Relaxed surfaces of Y3Ga2Rh5 (R-3m)

Miller indices refer to the conventional cell with roughly a = 5.5 Å, c = 58.6 Å. A slab's termination, or an adsorbate's site, needn't be the most stable one. Unless it was free, the lattice is the bulk crystal's, which may come from another functional.

A (01-18) slab (18 Ga, 45 Rh and 27 Y atoms), relaxed in r2SCAN with the first 34 atoms held:
90
Lattice="5.5649 0 0 0 23.4305 0 0 0 27.1303" pbc="T T F"
Ga 0 1.033 11.421
Y 2.782 15.614 11.38
Y 2.782 10.213 11.68
Rh 0 21.929 11.68
Ga 0 19.394 11.938
Y 2.782 4.813 11.98
Rh 0 16.868 12.197
Ga 0 14.329 12.458
Y 2.782 23.22 12.527
Rh 1.405 7.285 12.65
Rh 4.16 7.285 12.65
Rh 0 11.807 12.745
Ga 0 9.324 13.017
Y 2.782 18.167 13.054
Rh 1.388 2.241 13.172
Rh 4.177 2.241 13.172
Y 2.782 12.984 13.497
Rh 1.391 20.607 13.695
Rh 4.174 20.607 13.695
Y 0 4.799 13.892
Rh 1.395 15.543 14.217
Rh 4.17 15.543 14.217
Y 0 23.048 14.335
Ga 2.782 8.46 14.372
Rh 2.782 5.976 14.645
Rh 1.377 10.499 14.739
Rh 4.188 10.499 14.739
Ga 2.782 3.455 14.931
Y 0 17.994 14.863
Rh 2.782 0.916 15.192
Y 0 12.97 15.409
Ga 2.782 21.82 15.451
Y 0 7.57 15.709
Rh 2.782 19.285 15.709
Rh 2.782 1.305 7.915
Ga 2.782 22.141 7.959
Y 0 7.042 8.064
Y 0 12.381 8.093
Y 0 2.215 8.414
Rh 2.782 19.705 8.355
Ga 2.782 17.052 8.46
Rh 1.436 9.889 8.796
Rh 4.128 9.889 8.796
Rh 2.782 14.621 8.817
Ga 2.782 11.969 8.923
Y 0 20.543 8.857
Rh 1.483 4.856 9.188
Rh 4.082 4.856 9.188
Y 0 15.754 9.427
Rh 1.383 23.202 9.729
Rh 4.182 23.202 9.729
Y 2.782 7.409 9.968
Rh 1.401 18.171 10.225
Rh 4.164 18.171 10.225
Y 2.782 2.273 10.322
Ga 0 10.943 10.514
Rh 0 8.466 10.551
Rh 1.389 13.098 10.657
Rh 4.176 13.098 10.657
Y 2.782 20.689 10.823
Ga 0 6.005 10.91
Rh 0 3.496 11.07
Ga 2.782 16.729 15.948
Y 0 2.144 16.016
Rh 2.782 14.234 16.244
Ga 2.782 11.71 16.498
Y 0 20.566 16.544
Rh 1.346 4.691 16.635
Rh 4.219 4.691 16.635
Rh 2.782 9.223 16.733
Y 0 15.609 17.059
Ga 2.782 6.648 17.162
Rh 1.405 23.088 17.152
Rh 4.16 23.088 17.152
Y 0 10.317 17.416
Rh 1.428 17.968 17.667
Rh 4.137 17.968 17.667
Y 2.782 2.34 18
Rh 1.284 12.877 18.187
Rh 4.281 12.877 18.187
Rh 0 3.173 18.489
Ga 0 5.846 18.462
Y 2.782 20.831 18.547
Rh 1.32 8.049 18.573
Rh 4.245 8.049 18.573
Ga 0 0.76 18.882
Y 2.782 14.977 18.916
Rh 0 21.586 19.034
Ga 0 19.161 19.264
Y 2.782 10.487 19.373

A (1 0 -1 13) slab (24 Ga, 60 Rh and 36 Y atoms), relaxed in r2SCAN with the first 44 atoms held:
120
Lattice="5.5649 0 0 -2.7824 28.6349 0 0 0 28.3782" pbc="T T F"
Rh 2.782 26.443 11.854
Y 0 17.457 12.018
Ga 2.782 23.956 12.135
Y 2.782 6.237 12.238
Ga 0 12.741 12.349
Y 2.782 19.338 12.361
Ga 2.782 1.475 12.619
Y 0 7.989 12.719
Rh -1.405 22.057 12.996
Rh 1.405 22.057 12.996
Rh 2.782 16.436 13.113
Rh 1.391 10.803 13.241
Rh 4.174 10.803 13.241
Y 0 25.12 13.241
Rh 0 5.17 13.37
Rh -1.405 28.183 13.486
Rh 1.405 28.183 13.486
Y 2.782 13.616 13.764
Ga 0 20.131 13.864
Y 0 2.267 14.122
Ga 2.782 8.864 14.134
Y 0 15.368 14.245
Ga 2.782 26.285 14.348
Y 2.782 4.148 14.464
Rh 2.782 23.797 14.628
Rh -1.395 18.189 14.757
Rh 1.395 18.189 14.757
Rh 0 12.56 14.89
Rh 1.395 6.932 15.023
Rh 4.17 6.932 15.023
Rh 2.782 1.323 15.152
Y 2.782 20.972 15.315
Ga 0 27.47 15.432
Y 0 9.752 15.535
Ga 2.782 16.256 15.646
Y 0 22.853 15.658
Ga 0 4.99 15.916
Y 2.782 11.504 16.016
Rh -1.377 25.572 16.293
Rh 1.377 25.572 16.293
Rh 0 19.95 16.41
Y 0 0 16.539
Rh -1.391 14.317 16.539
Rh 1.391 14.317 16.539
Y 0 8.135 7.82
Ga 2.782 19.088 7.846
Y 0 25.809 8.035
Rh 2.782 16.55 8.165
Rh 0 5.323 8.394
Rh 1.372 11.162 8.446
Rh 4.193 11.162 8.446
Y 2.782 13.874 8.569
Rh 0 22.79 8.721
Rh -1.354 28.56 8.717
Rh 1.354 28.56 8.717
Y 0 2.663 8.792
Ga 0 20.38 8.778
Y 0 16.033 8.956
Y 2.782 4.783 9.14
Ga 2.782 9.231 9.054
Ga 2.782 26.637 9.318
Y 2.782 22.009 9.724
Rh 0 13.012 9.762
Rh -1.388 18.531 9.782
Rh 1.388 18.531 9.782
Rh 2.782 1.801 10.002
Rh 1.393 7.305 9.972
Rh 4.172 7.305 9.972
Rh -1.359 24.737 10.198
Rh 1.359 24.737 10.198
Y 0 10.072 10.511
Ga 2.782 16.564 10.607
Ga 0 5.337 10.846
Y 2.782 11.866 10.921
Y 0 27.413 10.896
Ga 0 22.802 11.105
Y 0 0.682 11.163
Rh 0 20.285 11.331
Rh -1.373 14.671 11.413
Rh 1.373 14.671 11.413
Rh 2.782 9.008 11.621
Rh 1.417 3.452 11.667
Rh 4.148 3.452 11.667
Rh 2.782 8.728 16.637
Rh 1.403 3.043 16.799
Rh 4.162 3.043 16.799
Y 0 17.088 17.061
Ga 2.782 23.672 17.146
Y 2.782 5.817 17.392
Ga 0 12.423 17.428
Ga 2.782 1.045 17.558
Y 2.782 18.856 17.564
Y 0 7.675 17.744
Rh 0 27.162 17.949
Rh -1.398 21.685 17.997
Rh 1.398 21.685 17.997
Rh 2.782 15.925 18.192
Rh 1.394 10.448 18.281
Rh 4.171 10.448 18.281
Rh 0 4.795 18.518
Ga 0 2.364 18.803
Y 0 24.134 18.907
Ga 0 19.826 18.967
Y 2.782 26.358 18.975
Ga 2.782 8.514 19.19
Y 2.782 12.924 19.181
Rh 1.328 0.388 19.407
Rh 4.237 0.388 19.407
Y 0 15.056 19.446
Y 2.782 3.329 19.488
Rh 2.782 23.603 19.616
Rh -1.335 17.83 19.655
Rh 1.335 17.83 19.655
Rh 1.398 6.58 19.817
Rh 4.166 6.58 19.817
Rh 0 12.379 19.892
Y 2.782 20.862 20.191
Y 0 9.58 20.432
Ga 0 27.265 20.39
Ga 2.782 16.055 20.625

A (11-26) slab (24 Ga, 60 Rh and 36 Y atoms), relaxed in r2SCAN with the first 45 atoms held:
120
Lattice="9.6387 0 0 3.2129 20.3665 0 0 0 25.8568" pbc="T T F"
Y 8.032 4.841 11.011
Ga 4.819 5.24 11.125
Rh 8.048 15.482 11.141
Y 1.606 5.657 11.243
Rh 2.412 11.321 11.402
Rh 7.231 11.319 11.409
Rh 6.426 7.142 11.665
Y 3.213 17.325 11.665
Ga 6.426 17.315 11.662
Ga 9.639 17.335 11.668
Rh 0.801 2.964 11.928
Rh 5.621 2.965 11.921
Y 1.606 8.627 12.087
Ga 8.032 9.044 12.205
Rh 8.016 19.169 12.189
Y 4.819 9.443 12.318
Rh 5.614 15.098 12.493
Rh 10.434 15.105 12.466
Y 9.639 0.146 12.57
Ga 6.426 0.68 12.722
Rh 9.635 10.94 12.744
Y 3.213 1.144 12.854
Rh 4.016 6.762 13.003
Rh 8.835 6.762 13.003
Y 4.819 12.38 13.153
Rh 8.036 2.584 13.263
Ga 11.245 12.844 13.285
Y 8.032 13.378 13.436
Rh 5.631 18.793 13.513
Rh 10.45 18.785 13.54
Y 3.213 4.081 13.688
Ga 9.639 4.48 13.801
Rh 3.229 14.721 13.818
Y 6.426 4.897 13.92
Rh 2.412 10.559 14.085
Rh 7.231 10.561 14.078
Rh 1.606 6.382 14.341
Ga 4.819 16.575 14.344
Y 8.032 16.565 14.341
Ga 11.245 16.555 14.339
Rh 0.801 2.205 14.598
Rh 5.621 2.203 14.604
Y 6.426 7.867 14.763
Ga 3.213 8.284 14.882
Rh 3.197 18.409 14.865
Rh 8.479 8.258 7.848
Rh 4.198 7.893 7.875
Y 4.764 13.376 7.982
Ga 11.325 14.356 8.147
Rh 8.013 4.156 8.241
Y 3.209 5.196 8.354
Ga 9.629 6.044 8.437
Y 8.004 14.922 8.372
Rh 5.997 20.195 8.376
Rh 9.957 20.218 8.384
Y 6.474 6.444 8.502
Rh 7.388 12.255 8.792
Rh 3.227 16.218 8.796
Ga 4.932 18.037 8.848
Rh 2.376 12.165 8.852
Ga 11.231 18.106 8.903
Rh 1.681 7.769 9.084
Y 6.325 9.576 9.179
Rh 5.692 3.834 9.306
Y 9.776 10.087 9.256
Y 8.036 18.36 9.316
Rh 0.757 3.832 9.361
Ga 3.225 9.774 9.465
Rh 3.275 19.805 9.633
Rh 5.667 15.832 9.688
Rh 10.303 15.934 9.69
Y 4.742 1.206 9.77
Y 8.151 1.772 9.833
Ga 1.613 1.469 9.973
Rh 4.782 11.689 10.144
Rh 3.994 7.475 10.39
Rh 8.835 7.555 10.38
Rh 3.183 3.369 10.617
Y 9.661 13.028 10.568
Ga 6.415 13.6 10.657
Y 3.211 14.174 10.844
Rh 10.487 19.523 10.889
Rh 5.607 19.557 10.917
Y 9.643 8.797 14.958
Rh 5.635 14.339 15.093
Rh 10.403 14.37 15.125
Y 8.042 19.712 15.16
Rh 4.848 10.186 15.348
Ga 4.832 20.284 15.354
Y 8.008 0.538 15.462
Rh 8.95 5.9 15.794
Rh 3.272 1.801 15.874
Rh 3.899 6.033 15.865
Ga 6.413 12.07 16.038
Y 3.273 12.354 16.21
Y 9.507 11.812 16.272
Rh 10.572 17.976 16.311
Rh 5.57 18.053 16.327
Rh 7.963 14.105 16.384
Ga 4.757 3.772 16.505
Y 1.624 3.836 16.6
Rh 2.353 9.691 16.718
Rh 7.276 9.72 16.665
Y 3.217 15.563 16.692
Y 7.789 3.538 16.783
Rh 6.329 5.771 16.783
Ga 9.66 15.797 17.103
Rh 0.642 1.25 17.23
Rh 5.677 1.396 17.16
Ga 6.307 15.859 17.179
Rh 8.015 17.678 17.213
Y 1.547 7.082 17.312
Ga 7.996 7.452 17.5
Y 4.849 8.621 17.601
Rh 5.223 13.706 17.633
Y 3.219 18.971 17.643
Rh 9.667 9.256 17.739
Rh 10.959 13.714 17.653
Ga 9.544 19.552 17.859
Y 3.263 0.1 18.029

A (01-15) slab (18 Ga, 45 Rh and 27 Y atoms), relaxed in r2SCAN with the first 32 atoms held:
90
Lattice="5.5649 0 0 2.7824 21.1741 0 0 0 28.6934" pbc="T T F"
Rh 2.782 10.266 12.125
Rh 2.782 18.664 12.109
Y 5.565 20.102 12.703
Ga 2.782 16.221 12.848
Rh 1.391 1.446 12.867
Rh 4.174 1.446 12.867
Ga 2.782 7.845 12.886
Y 5.565 12.033 12.867
Y 5.565 3.964 13.031
Rh 2.782 5.402 13.625
Rh 2.782 13.8 13.609
Y 5.565 15.099 14.124
Y 5.565 6.789 14.19
Ga 2.782 11.414 14.35
Rh 4.177 17.748 14.344
Rh 6.953 17.748 14.344
Ga 2.782 2.971 14.36
Rh 1.377 9.343 14.377
Rh 4.188 9.343 14.377
Y 2.782 20.278 14.511
Rh 2.782 0.532 15.097
Y 5.565 1.961 15.682
Rh 1.395 4.49 15.849
Rh 4.17 4.49 15.849
Ga 5.565 10.824 15.844
Rh 4.16 12.896 15.816
Rh 6.97 12.896 15.816
Ga 5.565 19.267 15.833
Y 2.782 15.449 16.004
Y 2.782 7.139 16.069
Rh 5.565 8.438 16.584
Rh 5.565 16.836 16.568
Rh 5.565 20.732 7.878
Y 5.565 0.36 8.215
Ga 5.565 18.19 8.35
Y 2.782 5.53 8.464
Rh 1.446 3.135 8.596
Rh 4.119 3.135 8.596
Ga 5.565 9.665 8.629
Y 2.782 13.579 8.858
Rh 5.565 7.329 9.21
Rh 5.565 15.861 9.153
Y 2.782 17.074 9.586
Y 2.782 8.666 9.689
Ga 5.565 4.798 9.802
Ga 5.565 13.34 9.815
Rh 4.191 19.575 9.945
Rh 6.939 19.575 9.945
Rh 4.219 11.264 9.992
Rh 6.91 11.264 9.992
Y 2.782 0.978 10.108
Rh 5.565 2.313 10.647
Y 2.782 3.809 11.237
Rh 1.386 6.31 11.333
Rh 4.179 6.31 11.333
Rh 4.166 14.719 11.294
Rh 6.964 14.719 11.294
Ga 2.782 21.09 11.404
Ga 2.782 12.623 11.533
Y 5.565 17.269 11.513
Y 5.565 8.938 11.655
Y 2.782 18.313 17.176
Ga 5.565 6.027 17.326
Ga 5.565 14.393 17.263
Y 2.782 10.183 17.419
Rh 4.184 20.79 17.402
Rh 6.946 20.79 17.402
Y 2.782 2.12 17.481
Rh 5.565 12.01 18.034
Rh 5.565 3.617 18.062
Y 2.782 13.245 18.48
Y 2.782 4.935 18.584
Rh 1.445 7.548 18.774
Rh 4.12 7.548 18.774
Rh 4.129 15.826 18.79
Rh 7.001 15.826 18.79
Ga 5.565 1.11 18.918
Ga 5.565 9.555 18.937
Y 5.565 18.26 19.096
Rh 2.782 19.714 19.555
Rh 1.481 11.174 20.046
Rh 4.084 11.174 20.046
Rh 1.455 2.764 20.097
Rh 4.11 2.764 20.097
Y 2.782 0.293 20.18
Ga 2.782 17.366 20.204
Ga 2.782 8.965 20.425
Y 5.565 13.702 20.374
Y 5.565 5.578 20.469
Rh 2.782 6.353 20.822

A (0 1 -1 23) slab (30 Ga, 75 Rh and 45 Y atoms), relaxed in r2SCAN with the first 52 atoms held:
150
Lattice="5.5649 0 0 2.7824 41.8211 0 0 0 26.3152" pbc="T T F"
Y 5.565 37.425 11.118
Ga 2.782 2.906 11.171
Y 2.782 10.232 11.272
Rh 4.17 40.253 11.312
Rh 6.96 40.253 11.312
Ga 2.782 35.78 11.443
Y 5.565 1.292 11.557
Rh 2.782 23.149 11.593
Rh 4.16 31.324 11.597
Rh 6.97 31.324 11.597
Y 5.565 34.101 11.706
Ga 5.565 26.866 11.78
Rh 5.565 14.193 11.892
Rh 2.782 5.251 12.165
Rh 2.782 38.13 12.438
Y 2.782 18.223 12.624
Ga 2.782 25.457 12.551
Rh 4.188 20.999 12.733
Rh 6.942 20.999 12.733
Rh 5.565 29.174 12.737
Y 5.565 9.21 12.773
Ga 5.565 16.544 12.887
Rh 1.388 12.07 13.018
Rh 4.177 12.07 13.018
Y 2.782 0.27 13.059
Ga 2.782 7.597 13.16
Y 2.782 14.898 13.213
Rh 1.391 3.122 13.294
Rh 4.174 3.122 13.294
Y 5.565 24.033 13.294
Y 2.782 33.167 13.375
Ga 2.782 40.469 13.429
Y 5.565 5.974 13.529
Rh 4.177 35.996 13.57
Rh 6.953 35.996 13.57
Ga 5.565 31.522 13.701
Y 5.565 38.855 13.815
Rh 5.565 18.891 13.851
Rh 4.188 27.067 13.855
Rh 6.942 27.067 13.855
Ga 2.782 22.608 14.037
Y 2.782 29.843 13.964
Rh 2.782 9.935 14.15
Rh 5.565 0.993 14.423
Rh 5.565 33.872 14.696
Ga 5.565 21.199 14.808
Y 5.565 13.965 14.882
Y 2.782 4.952 15.031
Rh 1.405 16.741 14.991
Rh 4.16 16.741 14.991
Rh 2.782 24.916 14.995
Ga 2.782 12.286 15.145
Rh 2.782 13.671 7.93
Ga 2.782 34.057 8.096
Rh 5.565 4.751 8.204
Y 2.782 26.752 8.208
Y 5.565 17.753 8.296
Ga 5.565 24.976 8.39
Rh 4.145 29.382 8.43
Rh 6.985 29.382 8.43
Y 2.782 8.977 8.482
Rh 5.565 37.668 8.47
Ga 2.782 16.01 8.629
Rh 4.255 20.519 8.702
Rh 6.875 20.519 8.702
Y 2.782 23.123 8.656
Y 5.565 14.17 8.789
Y 2.782 41.815 8.805
Ga 5.565 7.083 8.915
Rh 1.445 11.528 8.941
Rh 4.12 11.528 8.941
Y 5.565 32.419 8.946
Y 2.782 5.239 9.01
Rh 1.331 2.594 9.21
Rh 4.233 2.594 9.21
Ga 5.565 39.981 9.209
Rh 5.565 27.327 9.3
Y 2.782 38.058 9.269
Rh 4.273 35.476 9.402
Rh 6.857 35.476 9.402
Rh 2.782 18.407 9.528
Ga 2.782 31.123 9.459
Rh 5.565 9.439 9.817
Rh 2.782 0.51 10.087
Rh 4.129 25.203 10.411
Rh 7 25.203 10.411
Ga 5.565 29.656 10.356
Y 5.565 22.431 10.465
Rh 2.782 33.396 10.501
Y 2.782 13.509 10.578
Rh 1.341 16.338 10.678
Rh 4.224 16.338 10.678
Ga 2.782 20.757 10.66
Y 5.565 4.581 10.853
Ga 5.565 11.816 10.927
Rh 1.456 7.379 10.971
Rh 4.109 7.379 10.971
Y 5.565 19.179 10.976
Y 2.782 28.401 11.011
Rh 1.451 7.808 15.326
Rh 4.114 7.808 15.326
Y 2.782 37.814 15.278
Ga 5.565 3.366 15.387
Y 5.565 10.548 15.445
Y 2.782 19.66 15.58
Y 5.565 28.888 15.611
Rh 4.115 40.687 15.624
Rh 7.015 40.687 15.624
Y 2.782 1.669 15.729
Ga 5.565 36.227 15.661
Ga 2.782 27.291 15.924
Rh 4.215 31.78 15.931
Rh 6.915 31.78 15.931
Y 2.782 34.633 16.007
Rh 2.782 14.665 16.078
Y 5.565 25.623 16.123
Ga 5.565 18.407 16.233
Rh 4.128 22.859 16.178
Rh 7.002 22.859 16.178
Rh 5.565 5.734 16.489
Rh 5.565 38.585 16.743
Rh 2.782 29.621 17.04
Ga 2.782 16.938 17.129
Rh 1.289 12.578 17.174
Rh 4.276 12.578 17.174
Y 2.782 10.022 17.344
Rh 5.565 20.734 17.286
Rh 1.454 3.656 17.365
Rh 4.111 3.656 17.365
Ga 5.565 8.073 17.388
Y 5.565 1.079 17.598
Y 5.565 15.649 17.643
Y 5.565 33.749 17.62
Rh 4.109 36.495 17.62
Rh 7.021 36.495 17.62
Ga 5.565 40.999 17.668
Y 2.782 6.244 17.798
Y 2.782 24.935 17.941
Rh 4.255 27.526 17.885
Rh 6.875 27.526 17.885
Ga 2.782 31.978 17.963
Y 2.782 39.265 17.979
Rh 5.565 10.395 18.104
Rh 1.419 18.679 18.161
Rh 4.146 18.679 18.161
Ga 5.565 23.08 18.198
Y 5.565 30.273 18.307
Rh 2.782 1.509 18.39
Y 2.782 21.303 18.386
Ga 2.782 14 18.475

A (0 1 -1 20) slab (30 Ga, 75 Rh and 45 Y atoms), relaxed in r2SCAN with the first 50 atoms held:
150
Lattice="5.5649 0 0 0 37.631 0 0 0 27.5185" pbc="T T F"
Ga 2.782 22.5 11.52
Y 2.782 15.173 11.847
Y 0 35.84 11.797
Rh 1.395 18.042 11.92
Rh 4.17 18.042 11.92
Y 0 20.877 11.944
Rh 1.405 33.062 11.855
Rh 4.16 33.062 11.855
Rh 2.782 2.275 12.286
Ga 0 13.586 12.329
Rh 2.782 24.902 12.341
Ga 0 28.623 12.305
Y 0 6.266 12.668
Rh 1.391 9.127 12.732
Rh 4.174 9.127 12.732
Y 2.782 11.989 12.795
Ga 2.782 4.669 13.135
Rh 0 30.984 13.122
Rh 0 15.98 13.177
Ga 2.782 27.263 13.159
Rh 1.388 0.213 13.544
Rh 4.177 0.213 13.544
Y 2.782 35.009 13.519
Y 0 3.082 13.617
Rh 1.377 22.824 13.609
Rh 4.188 22.824 13.609
Y 2.782 20.046 13.666
Ga 0 33.386 13.943
Rh 2.782 7.07 13.986
Ga 0 18.386 14.029
Y 0 25.886 13.986
Y 2.782 31.725 14.306
Y 0 11.058 14.356
Rh 1.388 13.928 14.429
Rh 4.177 13.928 14.429
Rh 1.377 28.948 14.364
Rh 4.188 28.948 14.364
Y 2.782 16.763 14.453
Ga 2.782 9.471 14.838
Ga 2.782 24.509 14.814
Rh 0 35.791 14.795
Rh 0 20.787 14.85
Y 2.782 2.152 15.177
Rh 1.391 5.013 15.241
Rh 4.174 5.013 15.241
Y 0 7.874 15.304
Ga 0 0.555 15.644
Rh 2.782 26.87 15.631
Rh 2.782 11.865 15.686
Ga 0 23.148 15.668
Y 0 14.575 7.687
Rh 1.34 17.32 7.897
Rh 4.225 17.32 7.897
Y 2.782 20.525 7.891
Ga 2.782 12.868 8.119
Ga 2.782 35.59 8.208
Rh 0 1.56 8.346
Y 2.782 5.587 8.53
Y 0 11.092 8.518
Rh 0 24.142 8.454
Rh 1.458 8.398 8.712
Rh 4.107 8.398 8.712
Y 2.782 28.294 8.757
Rh 1.418 30.942 8.802
Rh 4.147 30.942 8.802
Ga 0 3.924 8.93
Rh 2.782 15.307 8.901
Ga 0 26.512 9.025
Y 2.782 1.976 9.107
Y 0 33.99 9.149
Y 2.782 24.618 9.218
Y 0 19.235 9.393
Rh 1.294 37.091 9.423
Rh 4.27 37.091 9.423
Rh 1.304 22.057 9.467
Rh 4.261 22.057 9.467
Rh 0 6.368 9.707
Ga 2.782 32.731 9.735
Ga 2.782 17.712 9.836
Rh 0 28.932 9.782
Rh 1.348 13.213 10.125
Rh 4.217 13.213 10.125
Y 2.782 10.354 10.228
Y 0 16.122 10.314
Rh 2.782 35.065 10.634
Ga 0 8.773 10.66
Rh 2.782 20.064 10.681
Ga 0 31.312 10.715
Y 0 1.582 11.026
Rh 1.441 4.332 10.967
Rh 4.124 4.332 10.967
Y 2.782 7.205 11.117
Rh 1.441 26.937 11.062
Rh 4.123 26.937 11.062
Y 0 24.241 11.195
Rh 0 11.198 11.414
Ga 2.782 37.506 11.432
Y 2.782 30.103 11.455
Y 0 30.869 16.015
Y 0 15.872 16.123
Rh 1.401 18.701 16.129
Rh 4.163 18.701 16.129
Rh 1.333 33.747 16.134
Rh 4.232 33.747 16.134
Y 2.782 36.528 16.143
Ga 2.782 29.306 16.422
Rh 0 2.965 16.507
Ga 2.782 14.26 16.545
Y 2.782 21.68 16.523
Y 0 27.579 16.761
Y 2.782 6.934 16.863
Rh 1.445 24.844 16.912
Rh 4.12 24.844 16.912
Rh 1.443 9.796 17.01
Rh 4.122 9.796 17.01
Y 0 12.533 16.952
Ga 0 5.343 17.33
Rh 2.782 16.703 17.338
Ga 0 20.466 17.257
Rh 2.782 31.753 17.412
Rh 1.387 0.984 17.736
Rh 4.178 0.984 17.736
Y 2.782 3.803 17.76
Y 0 35.968 17.973
Ga 2.782 19.054 18.241
Rh 0 22.864 18.189
Ga 2.782 34.095 18.188
Rh 0 7.76 18.27
Rh 1.333 29.729 18.381
Rh 4.232 29.729 18.381
Rh 1.291 14.674 18.544
Rh 4.274 14.674 18.544
Y 2.782 27.153 18.717
Y 0 32.275 18.713
Y 0 17.735 18.765
Rh 2.782 36.45 18.825
Y 2.782 12.152 18.869
Ga 0 25.294 18.941
Ga 0 10.197 19.047
Rh 1.417 20.855 19.165
Rh 4.148 20.855 19.165
Y 2.782 23.482 19.236
Rh 1.446 5.731 19.273
Rh 4.119 5.731 19.273
Y 0 2.802 19.417
Y 2.782 8.519 19.464
Rh 0 27.672 19.485
Rh 0 12.566 19.62
Ga 2.782 1.249 19.72
Ga 2.782 16.172 19.759

A (1 0 -1 10) slab (18 Ga, 45 Rh and 27 Y atoms), relaxed in r2SCAN with the first 36 atoms held:
90
Lattice="5.5649 0 0 0 25.3356 0 0 0 27.0177" pbc="T T F"
Y 2.782 24.586 11.377
Ga 2.782 4.011 11.629
Rh 2.782 11.62 11.601
Ga 2.782 14.123 11.647
Rh 2.782 21.706 11.656
Y 2.782 8.729 11.914
Y 2.782 18.73 12.023
Rh 1.391 1.973 12.261
Rh 4.174 1.973 12.261
Y 0 10.55 12.499
Y 0 20.551 12.608
Rh 0 7.574 12.867
Ga 0 15.158 12.876
Rh 0 17.661 12.922
Ga 0 25.27 12.894
Y 0 4.694 13.146
Rh 1.377 13.163 13.483
Rh 4.188 13.163 13.483
Rh 1.388 23.238 13.524
Rh 4.177 23.238 13.524
Y 2.782 6.369 13.85
Rh 2.782 3.5 14.124
Ga 2.782 11.14 14.092
Y 2.782 16.168 14.124
Ga 2.782 21.196 14.156
Y 2.782 0.632 14.399
Rh 1.388 9.098 14.725
Rh 4.177 9.098 14.725
Rh 1.377 19.173 14.766
Rh 4.188 19.173 14.766
Y 0 2.307 15.103
Rh 0 14.676 15.327
Ga 0 7.066 15.355
Ga 0 17.179 15.373
Rh 0 24.762 15.382
Y 0 11.785 15.641
Y 0 21.252 7.803
Rh 0 18.395 8.054
Y 0 15.693 8.511
Y 2.782 17.951 8.65
Rh 1.369 24.27 8.823
Rh 4.196 24.27 8.823
Y 2.782 7.148 9.001
Ga 2.782 12.108 9.112
Rh 2.782 4.291 9.206
Rh 2.782 14.539 9.222
Ga 2.782 22.263 9.156
Y 2.782 1.59 9.3
Rh 1.396 20.227 9.84
Rh 4.169 20.227 9.84
Y 0 3.651 9.887
Rh 1.357 10.111 9.908
Rh 4.207 10.111 9.908
Ga 0 8.066 10.345
Rh 0 0.612 10.364
Ga 0 18.163 10.483
Y 0 13.07 10.563
Y 0 22.902 10.708
Rh 1.386 6.052 11.038
Rh 4.179 6.052 11.038
Rh 1.43 16.139 10.994
Rh 4.135 16.139 10.994
Y 0 21.707 15.812
Rh 1.387 5.018 15.959
Rh 4.178 5.018 15.959
Y 2.782 13.597 16.2
Ga 2.782 3.024 16.65
Rh 2.782 10.491 16.573
Ga 2.782 18.194 16.55
Rh 2.782 20.683 16.628
Y 2.782 23.679 16.668
Rh 1.396 1.015 17.103
Rh 4.169 1.015 17.103
Y 2.782 7.392 17.144
Rh 1.427 16.168 17.182
Rh 4.138 16.168 17.182
Y 0 9.458 17.724
Rh 0 6.741 17.797
Ga 0 14.235 17.861
Ga 0 24.324 17.918
Y 0 3.883 18.011
Y 0 18.821 17.982
Rh 1.359 12.19 18.252
Rh 4.206 12.19 18.252
Rh 1.278 22.132 18.336
Rh 4.287 22.132 18.336
Rh 2.782 17.886 18.922
Ga 2.782 10.295 19.01
Ga 2.782 20.284 19.111
Y 2.782 14.844 19.234

A (0 1 -1 11) slab (18 Ga, 45 Rh and 27 Y atoms), relaxed in r2SCAN with the first 36 atoms held:
90
Lattice="5.5649 0 0 2.7824 26.3834 0 0 0 27.0416" pbc="T T F"
Rh 4.17 15.049 11.486
Rh 6.96 15.049 11.486
Rh 4.188 20.113 11.74
Rh 6.942 20.113 11.74
Y 2.782 2.155 11.757
Y 2.782 7.203 11.984
Y 2.782 12.278 12.234
Ga 2.782 22.072 12.415
Rh 2.782 24.568 12.524
Ga 5.565 0.72 12.626
Y 2.782 17.467 12.588
Rh 5.565 3.269 12.757
Ga 5.565 5.806 12.887
Rh 5.565 8.35 13.018
Ga 5.565 10.894 13.149
Rh 5.565 13.431 13.279
Ga 5.565 15.98 13.41
Y 5.565 25.616 13.448
Rh 5.565 18.515 13.512
Ga 5.565 21.011 13.621
Y 2.782 4.422 13.802
Y 2.782 9.496 14.052
Y 2.782 14.545 14.279
Rh 4.16 22.97 14.296
Rh 6.97 22.97 14.296
Rh 1.395 1.651 14.551
Rh 4.17 1.651 14.551
Rh 1.391 6.736 14.807
Rh 4.174 6.736 14.807
Y 2.782 19.928 14.807
Rh 1.388 11.821 15.064
Rh 4.177 11.821 15.064
Rh 4.16 16.885 15.319
Rh 6.97 16.885 15.319
Y 2.782 25.31 15.336
Y 5.565 3.976 15.563
Y 2.782 26.043 8.111
Rh 4.205 23.367 8.419
Rh 6.925 23.367 8.419
Ga 5.565 25.369 8.778
Rh 2.782 1.575 9.038
Ga 2.782 4.025 9.072
Y 5.565 20.757 9.117
Rh 2.782 6.638 9.369
Ga 2.782 9.093 9.394
Ga 2.782 14.164 9.613
Rh 2.782 11.708 9.66
Ga 2.782 19.168 9.843
Y 5.565 2.677 9.871
Rh 2.782 16.741 9.881
Rh 2.782 21.645 9.875
Y 5.565 7.411 9.997
Ga 2.782 24.12 10.217
Y 5.565 12.54 10.304
Y 5.565 17.375 10.539
Rh 4.18 26.215 10.691
Rh 6.95 26.215 10.691
Rh 1.408 4.87 11.007
Rh 4.157 4.87 11.007
Y 5.565 23.25 11.193
Rh 1.374 9.899 11.276
Rh 4.191 9.899 11.276
Y 5.565 9.048 15.781
Ga 5.565 18.813 16.066
Rh 5.565 21.422 16.081
Ga 5.565 23.916 16.219
Y 5.565 14.554 16.269
Rh 2.782 0.055 16.355
Ga 2.782 2.551 16.52
Rh 2.782 5.1 16.601
Ga 2.782 7.625 16.716
Rh 2.782 10.228 16.917
Rh 2.782 15.17 16.944
Y 2.782 22.387 16.905
Ga 2.782 12.739 16.967
Y 5.565 1.186 17.324
Ga 2.782 17.786 17.268
Y 5.565 6.322 17.553
Rh 4.097 19.949 17.69
Rh 7.033 19.949 17.69
Y 5.565 11.273 17.837
Rh 4.065 24.795 18.07
Rh 7.065 24.795 18.07
Rh 1.286 3.479 18.323
Rh 4.279 3.479 18.323
Rh 1.338 8.582 18.436
Rh 4.227 8.582 18.436
Y 5.565 22.254 18.855
Y 2.782 0.425 19.115
Y 2.782 5.409 19.342
